Relaxed structures: amorphous SiO2/HfO2 with an oxide layer of 75% Yb and 25% Nd

Each slab has the added oxide between SiO2 below and HfO2 above. Learned potentials melted, quenched and relaxed it. DFT then relaxed only its middle, for up to 12 steps.

A slab (Hf24Nd2O108Si24Yb6), relaxed in r2SCAN:
164
Lattice="10.5 0 0 0 10.5 0 0 0 29" pbc="T T F"
O 8.869 8.301 5.381
O 10.175 5.834 5.502
O 0.759 0.532 5.638
O 6.502 7.397 5.628
O 6.655 10.052 5.631
O 0.396 3.266 5.684
O 6.299 2.237 5.768
O 8.28 4 5.782
O 0.887 8.255 5.943
Si 7.415 8.677 6.025
Si 10.03 7.358 6.069
Si 9.808 4.388 6.177
O 5.803 4.938 6.18
Si 6.811 3.659 6.374
Si 0.844 1.93 6.489
Si 6.358 0.833 6.612
Si 0.954 9.727 6.624
Si 6.037 6.415 6.823
O 2.39 1.992 7.052
O 4.859 0.7 7.328
O 2.43 9.941 7.292
O 7.738 0.859 7.511
O 4.779 7.23 7.465
O 9.678 7.114 7.632
O 10.159 9.803 7.646
O 10.222 1.77 7.689
O 7.6 8.695 7.668
Si 3.263 0.778 7.763
O 9.866 4.404 7.792
O 6.827 3.411 7.971
O 7.197 6.24 7.982
Si 9.21 0.554 8.158
Si 8.287 7.394 8.4
O 2.878 5.903 8.533
O 4.265 3.652 8.79
Si 3.914 7.117 8.808
O 1.577 3.566 8.854
Si 0.059 4.079 9.17
Si 2.914 4.42 9.214
Si 5.849 3.499 9.282
O 3.482 8.596 9.294
O 3.098 0.677 9.392
O 8.993 0.31 9.726
O 8.653 7.641 9.911
O 5.819 2.064 10.031
O 0.317 5.454 10.006
O 4.823 6.648 10.065
O 9.712 3.14 10.221
O 6.367 4.647 10.303
Si 3.398 9.853 10.317
O 2.754 4.666 10.824
Si 5.793 5.951 11.161
O 4.734 10.344 11.157
Si 8.688 0.224 11.294
Si 1.317 5.291 11.265
Si 5.696 1.169 11.36
O 2.278 9.379 11.409
Si 8.446 7.587 11.52
O 6.88 7.108 11.619
O 7.195 0.664 11.664
Si 9.827 2.982 11.848
O 1.561 6.745 11.878
O 8.845 9.216 11.94
O 9.807 1.27 12.005
O 0.623 4.071 12.204
O 9.357 6.598 12.329
O 5.062 5.435 12.47
Si 2.008 8.178 12.513
O 5.202 2.041 12.632
O 8.789 3.531 12.931
O 3.428 7.856 13.241
O 0.915 8.749 13.571
Yb 10.091 5.369 13.911
Hf 10.125 10.413 14.148
Si 4.697 2.281 14.168
Nd 3.88 5.609 14.271
O 8.421 0.778 14.447
O 3.447 3.293 14.384
Yb 4.26 9.242 14.549
O 0.939 1.203 14.571
O 1.56 5.96 14.628
O 4.162 0.842 14.717
Yb 8.08 2.722 14.87
O 5.928 2.815 15.12
O 9.217 6.927 15.134
O 6.062 8.485 15.314
O 9.6 4.079 15.516
O 6.172 5.501 15.523
Yb 0.882 7.725 15.658
O 9.967 9.459 15.846
Hf 7.434 7.032 15.906
Yb 2.357 1.734 15.975
O 2.836 8.867 15.983
Hf 5.813 4.077 17
O 4.051 3.089 17.115
O 7.733 3.155 17.117
Nd 6.149 10.021 17.186
O 1.012 3.09 17.268
O 3.992 0.604 17.434
Hf 9.673 4.372 17.463
O 4.384 5.636 17.513
O 8.047 5.735 17.454
O 0.726 5.826 17.481
O 1.09 0.487 17.558
O 8.148 0.559 17.59
O 7.668 8.274 17.562
O 0.925 8.471 17.683
Yb 2.535 4.503 17.847
Hf 9.749 9.777 17.878
Hf 2.741 9.529 18.008
O 4.685 8.588 18.159
O 5.98 3.121 18.89
Hf 4.299 1.866 19.045
Hf 7.772 1.975 18.965
O 9.586 2.999 18.987
Hf 0.884 1.871 19.066
Hf 4.31 6.914 19.112
Hf 8.038 6.926 19.108
Hf 0.83 7.07 19.144
O 2.613 2.97 19.332
O 9.588 8.272 19.269
O 6.112 0.625 19.437
O 2.598 8.132 19.426
O 9.789 0.508 19.545
O 9.636 5.712 19.549
O 2.654 0.446 19.592
O 2.571 5.725 19.566
O 6.172 6.18 19.56
O 0.879 1.71 21.193
O 4.382 1.705 21.192
O 7.887 1.709 21.197
O 0.882 6.961 21.205
O 4.384 6.956 21.202
O 7.89 6.958 21.201
O 0.886 4.433 21.401
O 4.382 4.429 21.391
O 7.887 4.432 21.396
O 0.886 9.68 21.393
O 4.387 9.678 21.387
O 7.89 9.681 21.391
Hf 2.637 0.295 21.673
Hf 6.138 0.296 21.676
Hf 9.638 0.3 21.679
Hf 2.635 5.547 21.689
Hf 6.135 5.546 21.682
Hf 9.636 5.55 21.689
Hf 0.884 2.958 22.783
Hf 4.383 2.958 22.778
Hf 7.885 2.961 22.783
Hf 0.887 8.214 22.788
Hf 4.388 8.212 22.783
Hf 7.889 8.212 22.784
O 2.632 1.665 23.144
O 6.134 1.665 23.149
O 9.634 1.667 23.154
O 2.636 4.106 23.216
O 6.131 4.107 23.206
O 9.634 4.109 23.215
O 2.637 6.919 23.159
O 6.14 6.916 23.154
O 9.636 6.92 23.163
O 2.64 9.361 23.206
O 6.138 9.359 23.204
O 9.638 9.363 23.211

A slab (Hf24Nd2O108Si24Yb6), relaxed in r2SCAN:
164
Lattice="10.5 0 0 0 10.5 0 0 0 29" pbc="T T F"
O 4.819 0.511 5.221
O 2.461 5.691 5.385
O 5.513 8.206 5.373
O 2.208 0.648 5.549
O 7.657 6.452 5.527
O 1.726 8.403 5.488
O 7.354 10.024 5.489
O 10.147 10.12 5.461
O 3.628 3.132 5.575
O 5.112 5.533 5.562
O 10.402 6.494 5.755
Si 5.764 9.775 5.817
Si 3.611 1.467 5.898
Si 3.704 4.766 5.988
Si 6.106 6.777 5.965
Si 1.471 6.856 6.023
Si 1.202 9.896 5.968
Si 8.765 9.824 6.306
Si 8.962 6.721 6.497
O 8.879 8.307 6.902
O 5.441 9.821 7.424
O 8.666 0.412 7.496
O 3.866 1.414 7.498
O 8.414 3.063 7.643
O 3.632 4.993 7.608
O 1.766 6.825 7.632
O 6.324 6.992 7.571
O 1.096 9.805 7.572
O 8.94 5.704 7.777
Si 5.03 0.634 8.315
Si 7.987 1.631 8.292
O 6.371 1.542 8.365
Si 3.048 6.274 8.453
Si 8.961 4.293 8.573
O 4.09 7.516 8.651
O 0.571 1.407 8.934
O 0.04 3.918 8.934
Si 5.662 7.33 9.009
Si 0.87 10.326 9.052
O 4.675 0.264 9.812
Si 0.711 2.746 9.815
O 10.205 9.437 9.808
O 8.381 1.47 9.889
O 8.127 4.382 9.923
O 2.679 5.78 9.926
O 6.004 6.034 9.912
O 6.104 8.578 9.951
O 2.142 10.206 10.009
O 2.179 3.204 10.246
Si 6.935 5.069 10.787
Si 5.258 9.652 10.862
Si 2.39 4.643 11.044
O 10.359 2.445 11.218
O 6.058 3.853 11.338
Si 8.886 1.625 11.408
Si 10.101 9.244 11.409
O 3.854 8.982 11.465
Si 2.51 9.894 11.554
O 1.05 5.018 11.828
O 7.885 5.907 11.838
O 9.46 0.153 12.013
O 9.31 7.986 11.961
O 6.058 10.335 12.041
O 3.601 4.457 12.058
O 1.084 9.203 12.119
O 2.633 0.644 12.564
O 8.22 2.421 12.606
Si 5.081 4.14 12.646
Nd 9.872 4.25 12.935
Si 8.282 7.107 12.864
O 5.704 5.519 13.181
O 7.266 8.088 13.621
Yb 0.613 0.762 13.652
O 5.063 2.917 13.661
Nd 4.867 0.733 13.775
O 9.027 6.231 14.068
O 10.328 2.56 14.312
O 4.151 8.858 14.27
Yb 5.233 7.058 14.373
O 1.722 0.082 15.224
O 9.508 0.217 15.328
O 3.817 5.826 15.345
O 6.771 0.649 15.409
Yb 8.44 2.15 15.383
Yb 7.878 9.297 15.441
O 1.282 4.633 15.614
O 1.755 7.416 15.663
Si 2.318 5.872 15.825
Hf 3.033 9.207 15.807
O 7.559 4.232 15.947
Hf 8.414 6.148 16.046
O 6.633 7.217 16.007
O 4.27 0.355 16.16
O 9.23 7.99 16.509
Yb 0.575 0.633 16.959
O 9.878 2.522 17.153
O 4.211 8.409 17.317
Hf 5.784 0.698 17.36
O 9.941 5.578 17.352
O 7.385 2.11 17.499
O 1.969 2.234 17.543
O 2.145 5.78 17.543
Hf 0.835 3.92 17.564
Yb 0.607 7.543 17.612
O 1.767 9.371 17.608
O 6.95 9.387 17.594
Hf 6.412 4.014 17.67
O 7.46 5.886 17.907
O 4.923 2.631 17.959
Hf 5.899 7.417 18.036
O 4.993 5.464 18.101
O 9.674 0.266 18.613
O 4.499 0.281 18.911
Hf 8.742 2.106 19.023
Hf 3.257 2.034 19.057
Hf 3.228 9.199 19.092
Hf 8.391 9.272 19.138
Hf 8.933 5.649 19.232
Hf 3.343 5.907 19.178
O 9.663 7.557 19.221
O 10.017 3.904 19.284
O 7.385 3.894 19.472
O 2.372 3.992 19.454
O 1.973 7.456 19.54
O 2.087 0.477 19.642
O 7.38 0.548 19.646
O 4.515 7.551 19.559
O 7.142 7.662 19.632
O 3.221 2.236 21.212
O 8.474 2.237 21.229
O 3.216 5.735 21.211
O 8.469 5.74 21.229
O 3.222 9.249 21.212
O 8.477 9.246 21.23
O 0.691 2.237 21.416
O 5.948 2.239 21.422
O 0.689 5.736 21.412
O 5.943 5.741 21.415
O 0.694 9.238 21.417
O 5.949 9.242 21.421
Hf 1.809 0.489 21.698
Hf 7.063 0.49 21.715
Hf 1.805 3.987 21.695
Hf 7.059 3.989 21.711
Hf 1.803 7.487 21.694
Hf 7.058 7.49 21.712
Hf 4.468 2.238 22.802
Hf 9.726 2.234 22.812
Hf 4.467 5.738 22.8
Hf 9.723 5.735 22.811
Hf 4.471 9.242 22.8
Hf 9.728 9.237 22.812
O 0.375 0.486 23.233
O 3.178 0.493 23.173
O 5.618 0.489 23.234
O 8.432 0.489 23.191
O 0.37 3.986 23.23
O 3.174 3.99 23.169
O 5.614 3.991 23.23
O 8.428 3.988 23.185
O 0.371 7.483 23.227
O 3.175 7.491 23.163
O 5.613 7.489 23.231
O 8.428 7.489 23.186

A slab (Hf24Nd2O108Si24Yb6), relaxed in r2SCAN:
164
Lattice="10.5 0 0 0 10.5 0 0 0 29" pbc="T T F"
O 3.032 5.545 5.144
O 3.666 2.724 5.221
O 1.016 7.548 5.178
O 8.821 7.913 5.445
O 10.329 9.98 5.369
O 4.324 0.111 5.605
O 6.169 8.656 5.569
O 1.853 0.997 5.752
O 6.963 6.157 5.809
Si 2.386 6.914 5.826
O 3.54 8.05 5.806
Si 10.304 8.427 5.847
O 9.912 2.078 5.865
Si 3.625 4.202 5.91
Si 3.38 1.358 6.072
Si 7.364 7.682 6.112
Si 0.332 0.782 6.188
Si 4.714 9.126 6.15
O 7.902 3.769 6.297
O 5.187 4.408 6.278
O 10.488 4.592 6.589
Si 9.413 3.357 6.733
Si 6.7 4.818 6.655
O 2.556 3.998 7.134
O 1.871 6.428 7.31
Si 1.29 4.928 7.545
O 10.494 8.426 7.478
O 3.558 1.579 7.679
O 7.48 7.823 7.712
O 0.295 0.471 7.791
O 4.841 9.188 7.751
O 9.469 2.91 8.293
O 6.757 5.049 8.266
Si 10.331 9.633 8.567
O 4.723 3.605 8.893
O 0.533 5.17 9.016
Si 4.065 2.108 9.067
O 8.801 9.685 9.055
Si 7.875 8.344 9.158
Si 5.093 9.634 9.293
Si 6.015 4.375 9.542
O 5.077 0.831 9.607
O 8.81 7.093 9.645
O 6.494 8.952 9.807
O 2.698 2.292 9.864
O 0.756 9.487 9.893
Si 10.057 6.106 10.041
O 3.895 9.033 10.2
Nd 9.396 2.628 10.42
O 6.961 3.46 10.524
O 5.621 5.626 10.542
O 9.398 4.893 10.969
O 0.569 6.867 11.01
O 8.165 0.782 11.45
Si 1.125 9.761 11.439
Si 2.418 2.18 11.466
O 3.202 5.143 11.487
O 1.77 0.696 11.599
O 1.093 3.1 11.72
Si 4.579 5.814 11.844
Si 3.894 8.857 11.836
Yb 5.741 1.331 12.113
Yb 7.466 5.094 12.137
Yb 1.26 5.205 12.085
O 3.861 2.284 12.156
O 7.684 7.136 12.248
O 4.414 7.388 12.246
O 2.234 8.802 12.224
O 10.313 9.735 12.426
O 4.777 10.01 12.471
Si 8.912 0.132 12.733
O 5.462 5.202 13.07
O 8.008 9.524 13.513
O 9.348 1.457 13.6
Si 8.055 7.878 13.614
O 6.82 2.176 13.686
O 8.582 4.154 13.729
O 1.592 6.094 13.926
O 9.544 7.364 14.11
Si 8.283 2.595 14.21
Yb 1.024 8.157 14.253
O 7.158 7.27 14.843
Nd 5.268 5.968 15.319
O 2.513 9.803 15.328
Yb 8.873 5.774 15.593
O 10.495 9.644 15.647
O 0.143 4.377 15.726
O 8.583 2.504 15.819
Hf 1.866 5.468 15.792
O 3.45 4.197 15.946
O 3.227 7.032 15.872
O 7.02 4.732 16.016
Si 1.292 0.058 16.062
O 0.982 1.613 16.249
O 0.576 7.106 16.315
Hf 10.074 2.959 17.005
Yb 3.574 8.682 17.115
O 5.485 7.575 17.405
Hf 10.181 8.533 17.399
O 8.483 7.397 17.464
O 1.533 9.876 17.646
O 8.964 4.783 17.695
O 5.264 10.096 17.655
Hf 7 3.873 17.783
O 1.802 4.774 17.828
O 5.176 5.064 17.765
O 8.676 9.945 17.769
Hf 3.632 3.752 17.89
Hf 6.926 8.835 18.059
O 5.458 2.576 18.205
O 8.218 2.368 18.323
O 3.113 1.931 18.64
O 0.131 1.923 18.775
O 3.28 7.341 18.885
O 0.114 7.395 19.036
Hf 5.001 0.852 19.137
Hf 8.832 6.133 19.204
Hf 5.141 6.439 19.185
Hf 1.648 0.688 19.263
Hf 8.863 0.797 19.252
Hf 1.673 6.095 19.307
O 7.05 4.953 19.58
O 6.907 7.56 19.554
O 6.915 10.39 19.643
O 3.514 4.883 19.73
O 3.438 10.168 19.744
O 10.446 5.006 19.824
O 10.461 10.089 19.789
O 5.215 0.855 21.349
O 8.718 0.85 21.358
O 1.708 0.853 21.354
O 1.704 6.101 21.354
O 5.214 6.1 21.35
O 8.71 6.1 21.354
O 1.708 3.576 21.543
O 5.211 3.579 21.543
O 8.709 3.572 21.543
O 1.713 8.829 21.546
O 5.216 8.83 21.534
O 8.719 8.825 21.545
Hf 3.459 4.697 21.836
Hf 6.962 4.697 21.837
Hf 10.458 4.695 21.836
Hf 3.466 9.948 21.832
Hf 6.969 9.948 21.832
Hf 10.465 9.948 21.843
Hf 1.711 2.112 22.935
Hf 5.213 2.113 22.932
Hf 8.711 2.111 22.939
Hf 1.709 7.362 22.934
Hf 5.212 7.365 22.927
Hf 8.711 7.36 22.936
O 3.467 0.824 23.3
O 6.963 0.825 23.302
O 10.466 0.823 23.315
O 3.46 6.076 23.3
O 6.963 6.075 23.306
O 10.46 6.071 23.306
O 3.46 3.265 23.363
O 6.96 3.266 23.367
O 10.459 3.264 23.363
O 3.466 8.515 23.357
O 6.96 8.516 23.358
O 10.462 8.513 23.37

A slab (Hf24Nd2O108Si24Yb6), relaxed in r2SCAN:
164
Lattice="10.5 0 0 0 10.5 0 0 0 29" pbc="T T F"
O 9.397 2.346 5.134
O 8.346 4.826 5.141
O 0.727 4.237 5.167
Si 9.644 3.925 5.536
O 1.41 1.772 5.604
O 10.32 10.194 5.625
O 6.551 6.678 5.747
O 3.377 3.662 5.811
Si 10.37 1.303 5.92
Si 1.814 3.294 6.014
O 2.364 9.515 6.129
Si 7.235 5.285 6.257
O 6.019 4.172 6.402
O 4.699 8.564 6.353
Si 0.819 9.331 6.579
O 4.219 6.012 6.672
Si 5.361 7.169 6.739
Si 4.443 4.417 6.795
O 0.429 7.787 6.908
O 9.6 4.135 7.122
Si 3.451 9.07 7.257
O 9.992 1.498 7.501
O 1.483 3.366 7.612
O 7.773 5.666 7.767
O 2.749 7.837 8.095
O 0.869 9.965 8.08
Si 0.24 4.218 8.241
O 4.112 3.984 8.32
Si 1.226 7.245 8.256
O 5.928 7.349 8.267
O 4.053 10.207 8.26
O 0.948 5.666 8.352
O 8.176 8.137 8.735
Si 10.428 0.563 8.755
Si 7.332 6.76 8.839
O 8.951 0.096 9.209
O 5.135 1.829 9.309
Si 4.957 0.229 9.495
O 0.429 7.822 9.561
Si 4.191 3.1 9.685
O 0.006 3.663 9.717
Si 7.968 9.442 9.693
O 6.417 9.987 9.72
O 2.652 2.798 10.033
O 0.626 1.214 10.06
O 7.418 6.005 10.286
Si 1.109 2.708 10.464
O 3.969 0.093 10.769
Si 10.112 8.008 10.967
O 8.654 8.838 11.047
O 4.796 3.693 11.11
O 9.734 6.47 11.423
Si 8.338 5.668 11.644
O 4.166 8.213 11.889
O 0.625 8.825 11.885
O 1.04 3.136 12.011
O 8.627 4.087 12.047
Si 4.062 9.825 12.179
O 2.058 5.636 12.398
O 7.627 1.707 12.675
Si 4.723 3.649 12.748
O 7.491 6.317 12.845
O 5.541 10.3 12.752
Yb 2.086 7.653 12.898
Si 1.749 4.199 13.015
Yb 5.495 7.175 13.104
Si 8.643 2.892 13.221
O 2.804 9.957 13.157
Si 6.351 1.046 13.43
O 3.221 3.536 13.382
O 5.206 5.04 13.425
O 5.369 2.342 13.479
O 9.94 2.037 13.699
Nd 0.632 10.473 14.009
O 0.487 7.881 14.266
O 1.209 4.333 14.541
O 3.77 7.194 14.485
O 8.342 3.659 14.65
O 6.693 8.07 14.673
O 6.87 0.367 14.821
Nd 7.424 5.726 15.103
Yb 3.442 5.149 15.264
Si 6.498 9.417 15.538
O 1.357 1.481 15.565
Yb 10.466 3 15.66
O 9.489 9.719 15.822
O 1.787 9.312 15.922
O 4.909 9.554 15.882
O 5.409 5.406 16.147
Hf 0.088 8.002 16.119
O 9.206 6.431 16.258
O 2.021 6.529 16.313
Hf 3.377 8.263 16.259
O 7.132 9.421 17.05
Yb 1.823 0.555 17.45
Hf 8.878 0.047 17.639
O 10.183 1.762 17.602
O 3.698 1.719 17.74
O 0.201 4.42 17.69
O 3.458 4.49 17.663
O 7.24 1.389 17.868
O 3.843 7.08 17.931
O 3.396 9.561 17.924
Yb 5.29 0.26 17.971
O 7.145 6.458 17.989
O 0.22 9.665 17.984
Hf 5.248 5.574 18.137
O 0.235 7.055 18.139
Hf 1.852 5.608 18.241
Hf 9.098 5.743 18.199
O 8.577 3.99 19.047
O 5.535 3.88 19.126
Hf 0.091 2.803 19.328
Hf 3.571 2.868 19.294
O 8.639 9.264 19.263
O 5.503 9.2 19.443
Hf 7.157 2.576 19.451
Hf 7.07 7.978 19.474
O 1.749 1.58 19.62
O 1.835 4.042 19.58
Hf 3.57 8.336 19.564
Hf 0.172 8.472 19.587
O 5.341 1.482 19.885
O 8.95 1.547 19.942
O 5.398 6.673 19.938
O 2.043 6.753 19.895
O 8.901 6.772 19.933
O 1.886 9.293 20.006
O 0.13 2.634 21.54
O 3.636 2.63 21.538
O 7.136 2.632 21.539
O 0.128 7.886 21.553
O 3.635 7.882 21.55
O 7.136 7.884 21.552
O 0.137 0.106 21.739
O 3.637 0.103 21.736
O 7.138 0.104 21.739
O 0.138 5.359 21.746
O 3.638 5.357 21.742
O 7.139 5.357 21.744
Hf 1.887 1.22 22.021
Hf 5.389 1.218 22.021
Hf 8.887 1.222 22.024
Hf 1.887 6.472 22.035
Hf 5.389 6.471 22.035
Hf 8.887 6.475 22.039
Hf 0.138 3.883 23.128
Hf 3.638 3.881 23.124
Hf 7.139 3.881 23.127
Hf 0.136 9.138 23.134
Hf 3.637 9.137 23.131
Hf 7.138 9.136 23.133
O 1.887 2.589 23.492
O 5.387 2.588 23.494
O 8.886 2.589 23.499
O 1.885 7.842 23.506
O 5.386 7.841 23.507
O 8.885 7.843 23.514
O 1.891 5.029 23.558
O 5.388 5.028 23.557
O 8.889 5.03 23.559
O 1.889 10.284 23.552
O 5.386 10.284 23.553
O 8.888 10.286 23.555

A slab (Hf24Nd2O108Si24Yb6), relaxed in r2SCAN:
164
Lattice="10.5 0 0 0 10.5 0 0 0 29" pbc="T T F"
O 9.19 0.723 5.114
O 6.332 1.3 5.093
O 3.861 0.31 5.257
O 1.359 10.039 5.34
O 3.289 8.157 5.52
O 3.444 5.372 5.673
Si 7.74 1.018 5.868
Si 4.929 1.329 5.947
Si 2.856 9.693 5.903
Si 10.483 0.13 5.985
O 4.402 2.863 6.027
Si 3.821 6.833 6.3
O 5.456 6.79 6.317
Si 3.469 4.04 6.623
O 7.414 4.981 6.586
O 7.447 10.14 6.65
O 1.947 3.514 6.672
O 8.003 7.577 6.683
O 9.841 3.925 6.821
O 0.426 1.409 6.855
O 7.867 2.301 6.854
O 9.927 9.384 6.859
Si 6.879 6.454 7.011
Si 0.567 2.962 7.247
Si 8.284 3.799 7.282
Si 8.409 9.022 7.288
O 5.157 0.792 7.481
O 3.045 9.826 7.533
O 3.082 6.84 7.778
O 3.98 4.497 8.128
O 5.314 8.679 8.301
Si 4.472 10.071 8.306
O 6.716 6.516 8.63
O 0.556 2.949 8.865
O 8.104 3.951 8.874
Si 3.387 5.78 8.919
O 8.279 9.181 8.88
Si 5.663 7.481 9.392
O 1.971 5.358 9.519
O 4.072 0.129 9.772
O 4.433 6.521 9.917
Si 0.65 2.432 10.38
Si 8.743 3.923 10.351
O 9.958 5.144 10.528
Si 7.895 8.875 10.487
O 1.638 1.197 10.556
O 6.402 8.16 10.621
O 9.545 2.516 10.733
Si 1.07 5.157 10.803
Si 3.182 0.675 11.043
O 7.555 10.32 11.215
O 8.845 7.896 11.322
O 1.311 3.626 11.388
O 7.669 4.446 11.39
O 3.943 1.911 11.779
O 1.529 6.322 11.821
O 2.822 9.939 11.985
Nd 8.825 6.028 12.642
Si 7.426 0.227 12.775
O 7.328 1.878 12.925
Nd 5.128 3.322 13.032
O 3.054 4.747 13.383
Si 2.061 6.051 13.363
O 8.786 10.152 13.439
O 9.686 3.271 13.554
O 6.146 10.087 13.598
Yb 2.06 9.689 13.823
Si 8.159 2.99 13.94
O 7.245 4.345 13.93
Yb 1.263 3.299 13.954
O 0.612 5.555 14.001
O 2.635 7.329 14.163
O 8.545 7.55 14.511
O 1.894 1.301 14.553
O 0.253 8.782 14.592
Si 9.155 9.115 14.627
Si 5.305 9.517 14.888
O 4.971 2.168 15.006
O 3.743 9.939 14.992
O 5.529 7.929 15.152
O 8.029 2.224 15.365
O 2.392 3.512 15.831
Yb 0.2 6.87 15.815
Hf 3.228 1.728 16.031
Yb 3.848 6.671 16.034
O 8.694 9.724 16.009
Yb 7.206 6.735 16.146
O 5.511 5.377 16.279
O 5.783 10.299 16.253
Hf 6.498 1.715 16.438
O 9.178 5.551 16.449
O 1.87 5.952 16.618
O 4.869 2.475 17.532
O 10.438 7.959 17.681
Hf 1.993 4.3 17.807
O 4.198 7.833 17.826
O 2.43 2.191 17.909
O 7.348 3.119 17.858
O 7.144 8.264 17.865
O 7.195 0.506 18.015
O 0.144 3.441 18.009
O 7.257 5.683 18.088
Yb 9.126 9.754 18.052
O 3.52 10.383 18.117
O 0.747 0.057 18.236
Hf 5.638 4.489 18.192
Hf 8.927 4.48 18.163
O 3.769 5.097 18.249
Hf 5.523 9.631 18.313
Si 2.13 10.097 18.948
O 1.801 6.048 19.338
Hf 0.514 1.939 19.446
O 9.209 0.953 19.496
Hf 3.877 1.934 19.464
O 9.228 5.991 19.482
Hf 3.752 6.838 19.487
Hf 7.3 7.137 19.544
Hf 0.243 7.262 19.484
Hf 7.395 1.854 19.566
O 5.463 0.684 19.698
O 5.548 5.968 19.741
O 2.077 8.655 19.757
O 5.529 3.271 19.924
O 8.995 8.539 19.948
O 2.085 3.37 19.952
O 8.878 3.38 19.965
O 5.614 8.506 19.974
O 2.185 0.757 20.106
O 0.306 2.181 21.585
O 3.802 2.182 21.587
O 7.305 2.182 21.586
O 0.306 7.432 21.589
O 3.803 7.431 21.59
O 7.302 7.433 21.59
O 0.303 4.703 21.778
O 3.804 4.704 21.782
O 7.304 4.704 21.78
O 0.303 9.953 21.78
O 3.807 9.956 21.779
O 7.303 9.953 21.783
Hf 2.053 3.586 22.07
Hf 5.553 3.587 22.071
Hf 9.053 3.586 22.07
Hf 2.054 8.836 22.073
Hf 5.552 8.835 22.076
Hf 9.053 8.836 22.075
Hf 0.304 0.92 23.166
Hf 3.805 0.92 23.168
Hf 7.304 0.919 23.169
Hf 0.304 6.169 23.168
Hf 3.803 6.17 23.171
Hf 7.304 6.17 23.169
O 2.052 2.21 23.543
O 5.554 2.204 23.538
O 9.053 2.206 23.539
O 2.053 7.46 23.546
O 5.551 7.455 23.546
O 9.054 7.457 23.543
O 2.051 5.018 23.597
O 5.555 5.014 23.6
O 9.054 5.016 23.598
O 2.055 10.27 23.596
O 5.553 10.264 23.605
O 9.054 10.266 23.601

A slab (Hf24Nd2O108Si24Yb6), relaxed in r2SCAN:
164
Lattice="10.5 0 0 0 10.5 0 0 0 29" pbc="T T F"
O 3.067 4.83 5.21
O 5.625 4.54 5.33
O 4.667 7.1 5.278
O 2.52 8.545 5.405
O 5.421 1.825 5.591
O 1.335 2.779 5.62
Si 4.436 5.567 5.724
O 0.04 7.7 5.74
O 4.965 9.688 5.723
O 0.708 10.421 5.663
O 9.241 5.176 5.851
Si 4.02 8.399 6.015
O 3.071 0.876 6.111
O 7.597 3.036 6.089
Si 1.106 8.886 6.123
Si 1.522 1.25 6.226
Si 5.995 3.208 6.195
Si 2.011 4.146 6.252
Si 4.64 0.647 6.357
Si 10.241 6.297 6.518
O 1.077 5.396 6.706
Si 8.636 4.002 6.82
O 4.352 5.691 7.345
O 9.753 3.099 7.561
O 2.792 3.655 7.605
O 3.855 8.33 7.644
O 5.402 3.393 7.719
O 1.316 8.785 7.749
O 1.115 1.322 7.771
O 5.012 0.699 7.941
O 9.558 6.74 7.937
O 7.817 4.798 7.976
Si 4.153 4.334 8.204
Si 10.461 2.067 8.579
Si 2.661 8.774 8.667
Si 8.626 5.834 8.906
O 9.53 0.887 9.263
O 2.99 10.265 9.287
Si 4.385 0.644 9.439
O 4.132 4.981 9.687
O 2.865 7.594 9.747
O 0.715 2.782 9.807
O 9.616 4.963 9.829
O 1.65 5.363 9.851
O 4.502 2.173 10.121
O 7.528 6.308 10.058
Si 3.036 6.072 10.241
O 5.218 10.216 10.476
Si 9.32 0.341 10.806
Si 0.342 5.348 10.76
O 7.765 0.035 11.031
O 6.616 3.913 10.983
O 10.032 9.426 11.2
Si 0.604 2.55 11.402
Si 5.374 2.886 11.383
Si 7.123 5.428 11.433
O 0.209 6.777 11.512
Si 6.301 0.053 11.672
O 9.792 1.629 11.713
O 3.275 6.146 11.83
O 1.886 1.734 11.928
O 0.432 4.142 11.898
O 1.935 8.835 11.942
Si 0.436 8.364 12.08
O 5.996 1.592 12.152
O 5.807 6.085 12.238
O 4.459 3.799 12.387
O 8.274 5.622 12.563
O 5.972 9.396 12.733
Si 4.374 5.392 12.799
Yb 3.728 9.17 12.824
Si 2.044 1.47 13.565
O 10.47 8.098 13.616
O 3.406 0.573 13.735
Nd 10.312 5.515 13.946
Nd 7.361 7.602 13.968
O 1.72 2.953 14.137
O 0.802 0.541 14.166
O 3.941 5.812 14.264
O 8.409 9.499 14.617
O 3.425 8.428 14.71
O 9.406 3.839 15.07
O 6.224 6.109 15.326
Yb 10.398 9.523 15.319
O 8.949 6.516 15.445
Yb 0.315 2.305 15.589
O 5.863 8.754 15.591
Hf 4.545 7.107 15.836
Yb 3.872 10.334 15.887
Yb 7.676 4.748 15.982
O 5.762 0.975 16.148
Hf 7.336 10.134 16.137
O 9.214 0.896 16.221
O 2.302 1.32 16.285
O 0.623 8.443 17.274
O 3.645 8.464 17.326
O 7.968 8.744 17.398
O 3.696 5.904 17.459
O 0.407 2.997 17.649
O 7.249 3.126 17.849
O 7.735 5.714 17.772
O 0.616 5.799 17.752
Yb 9.319 7.093 17.761
O 3.992 0.468 17.97
Hf 5.72 1.685 18.044
Hf 2.141 7.168 18.043
O 0.503 0.585 18.099
O 7.475 0.552 18.067
Hf 9.248 1.677 18.24
Hf 2.274 1.761 18.229
O 4.298 3.065 18.172
Hf 3.888 4.705 19.213
Hf 0.457 4.438 19.258
Hf 7.641 4.57 19.346
O 2.199 3.409 19.444
O 5.79 8.573 19.356
Hf 4.072 9.532 19.37
Hf 7.565 9.46 19.366
Hf 0.498 9.604 19.4
O 9.255 3.244 19.521
O 9.354 8.44 19.507
O 2.231 8.493 19.528
O 2.263 5.898 19.75
O 5.686 0.654 19.833
O 5.74 5.288 19.761
O 9.301 5.75 19.8
O 2.292 0.504 19.854
O 9.236 0.456 19.855
O 0.508 4.582 21.454
O 4.006 4.58 21.456
O 7.505 4.581 21.454
O 0.507 9.832 21.452
O 4.006 9.83 21.454
O 7.507 9.831 21.451
O 0.508 1.859 21.647
O 4.008 1.858 21.648
O 7.507 1.858 21.647
O 0.508 7.108 21.648
O 7.508 7.107 21.647
O 4.007 7.107 21.651
Hf 2.257 0.745 21.938
Hf 5.757 0.745 21.936
Hf 9.258 0.746 21.936
Hf 2.256 5.994 21.939
Hf 5.757 5.994 21.939
Hf 9.258 5.995 21.938
Hf 0.508 3.33 23.037
Hf 4.008 3.33 23.038
Hf 7.507 3.33 23.037
Hf 0.508 8.582 23.037
Hf 4.008 8.58 23.038
Hf 7.508 8.581 23.035
O 2.255 4.625 23.414
O 5.757 4.626 23.413
O 9.257 4.624 23.41
O 2.255 9.875 23.411
O 5.758 9.876 23.41
O 9.256 9.874 23.408
O 2.258 2.183 23.462
O 5.758 2.184 23.462
O 9.257 2.183 23.461
O 2.257 7.434 23.463
O 5.759 7.435 23.461
O 9.258 7.434 23.462
